Relaxed structures from a DFT study of ZrCl4 adsorbed on bare Ge(100), with buckled dimers (p(2×2))

They can include metastable forms and reference structures, such as a clean host or a free molecule. Learned potentials proposed many of the starting structures, and made any amorphous part.

A slab (Cl4Ge56H16Zr), relaxed in r2SCAN+rVV10 with the first 32 atoms held:
77
Lattice="11.3135 0 0 0 11.3135 0 0 0 31" pbc="T T F"
H 3.683 0.842 5.007
H 9.322 0.855 5
H 4.815 1.974 5.007
H 10.459 1.992 5
H 0.855 3.665 5
H 6.498 3.683 5.007
H 1.992 4.802 5
H 7.63 4.815 5.007
H 3.665 6.511 5
H 9.34 6.498 5.007
H 4.802 7.649 5
H 10.472 7.63 5.007
H 0.842 9.34 5.007
H 6.511 9.322 5
H 1.974 10.472 5.007
H 7.649 10.459 5
Ge 2.828 0 5.938
Ge 8.485 0 5.938
Ge 0 2.828 5.938
Ge 5.657 2.828 5.938
Ge 2.828 5.657 5.938
Ge 8.485 5.657 5.938
Ge 0 8.485 5.938
Ge 5.657 8.485 5.938
Ge 1.414 1.414 7.353
Ge 7.071 1.414 7.353
Ge 4.243 4.243 7.353
Ge 9.899 4.243 7.353
Ge 1.414 7.071 7.353
Ge 7.071 7.071 7.353
Ge 4.243 9.899 7.353
Ge 9.899 9.899 7.353
Ge 0 0.005 8.765
Ge 8.525 2.79 8.76
Ge 2.784 2.874 8.761
Ge 0.007 5.649 8.759
Ge 5.639 5.67 8.759
Ge 2.872 8.439 8.762
Ge 8.444 8.522 8.756
Ge 5.671 11.308 8.759
Ge 4.24 1.453 10.081
Ge 7.102 4.248 10.077
Ge 9.899 7.111 10.084
Ge 1.452 9.881 10.094
Ge 7.043 9.905 10.249
Ge 9.92 1.397 10.252
Ge 1.381 4.258 10.259
Ge 4.249 7.04 10.27
Ge 2.857 0.019 11.468
Ge 5.676 2.86 11.474
Ge 8.488 5.682 11.453
Ge 0.028 8.484 11.487
Ge 0.005 2.809 11.722
Ge 2.794 5.652 11.729
Ge 5.652 8.473 11.717
Ge 8.516 11.268 11.684
Ge 1.561 1.409 13.048
Ge 7.023 1.425 12.984
Ge 9.754 4.248 12.993
Ge 7.24 7.116 13.048
Ge 4.147 4.063 13.066
Ge 1.396 7.199 13.073
Ge 9.86 9.72 13.064
Ge 4.052 9.805 13.07
Ge 6.234 5.033 13.825
Ge 0.676 10.594 13.842
Ge 4.881 0.63 13.861
Ge 10.63 6.303 14.074
Ge 7.895 3.257 14.357
Ge 3.221 2.361 14.691
Ge 8.871 8.079 14.733
Ge 2.351 8.884 14.693
Cl 10.736 1.962 15.721
Cl 0.026 5.47 16.318
Zr 9.453 3.829 16.541
Cl 7.824 5.611 16.7
Cl 9.017 2.927 18.64

A slab (Cl4Ge56H16Zr), relaxed in r2SCAN+rVV10 with the first 32 atoms held:
77
Lattice="11.3135 0 0 0 11.3135 0 0 0 31" pbc="T T F"
H 3.683 0.842 5.007
H 9.322 0.855 5
H 4.815 1.974 5.007
H 10.459 1.992 5
H 0.855 3.665 5
H 6.498 3.683 5.007
H 1.992 4.802 5
H 7.63 4.815 5.007
H 3.665 6.511 5
H 9.34 6.498 5.007
H 4.802 7.649 5
H 10.472 7.63 5.007
H 0.842 9.34 5.007
H 6.511 9.322 5
H 1.974 10.472 5.007
H 7.649 10.459 5
Ge 2.828 0 5.938
Ge 8.485 0 5.938
Ge 0 2.828 5.938
Ge 5.657 2.828 5.938
Ge 2.828 5.657 5.938
Ge 8.485 5.657 5.938
Ge 0 8.485 5.938
Ge 5.657 8.485 5.938
Ge 1.414 1.414 7.353
Ge 7.071 1.414 7.353
Ge 4.243 4.243 7.353
Ge 9.899 4.243 7.353
Ge 1.414 7.071 7.353
Ge 7.071 7.071 7.353
Ge 4.243 9.899 7.353
Ge 9.899 9.899 7.353
Ge 11.308 0.014 8.759
Ge 8.522 2.788 8.756
Ge 2.79 2.868 8.759
Ge 0.005 5.657 8.765
Ge 5.65 5.663 8.759
Ge 2.874 8.441 8.761
Ge 8.439 8.528 8.762
Ge 5.67 11.295 8.759
Ge 4.25 1.446 10.076
Ge 7.113 4.244 10.084
Ge 9.882 7.111 10.095
Ge 1.456 9.898 10.082
Ge 9.904 1.386 10.248
Ge 1.396 4.262 10.252
Ge 4.257 7.037 10.258
Ge 7.039 9.905 10.271
Ge 2.863 0.021 11.474
Ge 5.684 2.833 11.451
Ge 8.485 5.686 11.489
Ge 0.021 8.516 11.468
Ge 11.267 2.858 11.684
Ge 2.808 5.661 11.721
Ge 5.651 8.449 11.729
Ge 8.473 11.308 11.716
Ge 1.424 1.364 12.982
Ge 7.112 1.58 13.046
Ge 4.247 4.095 12.99
Ge 1.405 7.215 13.046
Ge 9.717 4.198 13.066
Ge 7.196 7.051 13.075
Ge 9.802 9.708 13.071
Ge 4.06 9.799 13.067
Ge 5.029 0.573 13.823
Ge 10.59 6.329 13.841
Ge 0.628 10.535 13.86
Ge 6.3 4.971 14.076
Ge 3.256 2.236 14.352
Ge 8.074 3.21 14.733
Ge 8.882 8.006 14.694
Ge 2.358 8.873 14.691
Cl 1.951 5.066 15.713
Cl 5.461 5.679 16.318
Zr 3.82 3.79 16.541
Cl 5.603 2.163 16.7
Cl 2.909 3.349 18.634

A slab (Cl4Ge56H16Zr), relaxed in r2SCAN+rVV10 with the first 32 atoms held:
77
Lattice="11.3135 0 0 0 11.3135 0 0 0 31" pbc="T T F"
H 3.683 0.842 5.007
H 9.322 0.855 5
H 4.815 1.974 5.007
H 10.459 1.992 5
H 0.855 3.665 5
H 6.498 3.683 5.007
H 1.992 4.802 5
H 7.63 4.815 5.007
H 3.665 6.511 5
H 9.34 6.498 5.007
H 4.802 7.649 5
H 10.472 7.63 5.007
H 0.842 9.34 5.007
H 6.511 9.322 5
H 1.974 10.472 5.007
H 7.649 10.459 5
Ge 2.828 0 5.938
Ge 8.485 0 5.938
Ge 0 2.828 5.938
Ge 5.657 2.828 5.938
Ge 2.828 5.657 5.938
Ge 8.485 5.657 5.938
Ge 0 8.485 5.938
Ge 5.657 8.485 5.938
Ge 1.414 1.414 7.353
Ge 7.071 1.414 7.353
Ge 4.243 4.243 7.353
Ge 9.899 4.243 7.353
Ge 1.414 7.071 7.353
Ge 7.071 7.071 7.353
Ge 4.243 9.899 7.353
Ge 9.899 9.899 7.353
Ge 11.287 0.026 8.742
Ge 8.524 2.789 8.77
Ge 2.788 2.869 8.756
Ge 0.011 5.646 8.765
Ge 5.66 5.654 8.766
Ge 2.876 8.437 8.757
Ge 8.444 8.526 8.757
Ge 5.667 11.303 8.765
Ge 1.418 9.896 10.03
Ge 4.233 1.45 10.084
Ge 7.098 4.216 10.117
Ge 9.863 7.08 10.084
Ge 9.918 1.395 10.271
Ge 1.393 4.247 10.261
Ge 4.273 7.041 10.258
Ge 7.067 9.92 10.262
Ge 0.001 8.511 11.411
Ge 2.803 11.312 11.411
Ge 5.638 2.835 11.508
Ge 8.479 5.675 11.509
Ge 8.485 0.01 11.739
Ge 11.304 2.829 11.739
Ge 2.848 5.624 11.703
Ge 5.69 8.466 11.704
Ge 1.389 7.175 12.933
Ge 4.138 9.924 12.935
Ge 1.601 1.448 13.054
Ge 7.116 1.583 13.097
Ge 4.22 4.088 13.086
Ge 9.731 4.196 13.098
Ge 7.225 7.093 13.087
Ge 9.865 9.712 13.053
Ge 4.974 0.711 13.854
Ge 10.604 6.338 13.855
Ge 0.649 10.664 13.877
Ge 6.267 5.046 14.072
Ge 2.403 8.909 14.37
Ge 3.27 2.391 14.704
Ge 8.041 3.271 14.748
Ge 8.924 8.043 14.704
Cl 2.152 5.822 15.98
Cl 5.494 9.151 15.978
Cl 5.555 5.75 16.366
Zr 3.779 7.532 16.439
Cl 3.136 8.181 18.563

A slab (Cl4Ge56H16Zr), relaxed in r2SCAN+rVV10 with the first 32 atoms held:
77
Lattice="11.3135 0 0 0 11.3135 0 0 0 31" pbc="T T F"
H 3.683 0.842 5.007
H 9.322 0.855 5
H 4.815 1.974 5.007
H 10.459 1.992 5
H 0.855 3.665 5
H 6.498 3.683 5.007
H 1.992 4.802 5
H 7.63 4.815 5.007
H 3.665 6.511 5
H 9.34 6.498 5.007
H 4.802 7.649 5
H 10.472 7.63 5.007
H 0.842 9.34 5.007
H 6.511 9.322 5
H 1.974 10.472 5.007
H 7.649 10.459 5
Ge 2.828 0 5.938
Ge 8.485 0 5.938
Ge 0 2.828 5.938
Ge 5.657 2.828 5.938
Ge 2.828 5.657 5.938
Ge 8.485 5.657 5.938
Ge 0 8.485 5.938
Ge 5.657 8.485 5.938
Ge 1.414 1.414 7.353
Ge 7.071 1.414 7.353
Ge 4.243 4.243 7.353
Ge 9.899 4.243 7.353
Ge 1.414 7.071 7.353
Ge 7.071 7.071 7.353
Ge 4.243 9.899 7.353
Ge 9.899 9.899 7.353
Ge 5.658 0.004 8.765
Ge 11.303 0.005 8.763
Ge 8.528 2.776 8.756
Ge 2.788 2.87 8.764
Ge 0.03 5.641 8.752
Ge 5.645 5.67 8.759
Ge 2.86 8.443 8.762
Ge 8.441 8.53 8.757
Ge 4.227 1.454 10.106
Ge 7.087 4.211 10.064
Ge 9.907 7.096 10.05
Ge 1.433 9.883 10.098
Ge 9.918 1.387 10.265
Ge 1.403 4.26 10.273
Ge 4.242 7.045 10.258
Ge 7.047 9.928 10.252
Ge 8.526 5.644 11.389
Ge 5.642 2.875 11.494
Ge 11.286 8.496 11.484
Ge 2.833 11.312 11.484
Ge 8.453 0.02 11.726
Ge 0.003 2.82 11.719
Ge 5.628 8.501 11.684
Ge 2.831 5.651 11.75
Ge 7.196 7.032 12.872
Ge 9.712 4.174 13.034
Ge 1.568 1.445 13.074
Ge 7.081 1.598 13.05
Ge 4.226 4.108 13.118
Ge 1.433 7.234 13.067
Ge 9.855 9.791 13.076
Ge 4.09 9.869 13.074
Ge 10.641 6.271 13.836
Ge 4.965 0.697 13.862
Ge 0.7 10.621 13.881
Ge 6.348 5.035 14.002
Ge 8.873 7.949 14.436
Ge 3.264 2.385 14.707
Ge 8.057 3.246 14.707
Ge 2.39 8.916 14.697
Cl 7.186 10.543 15.916
Cl 6.158 6.252 16.235
Zr 7.316 8.377 16.877
Cl 9.196 8.124 18.209
Cl 5.565 8.702 18.417
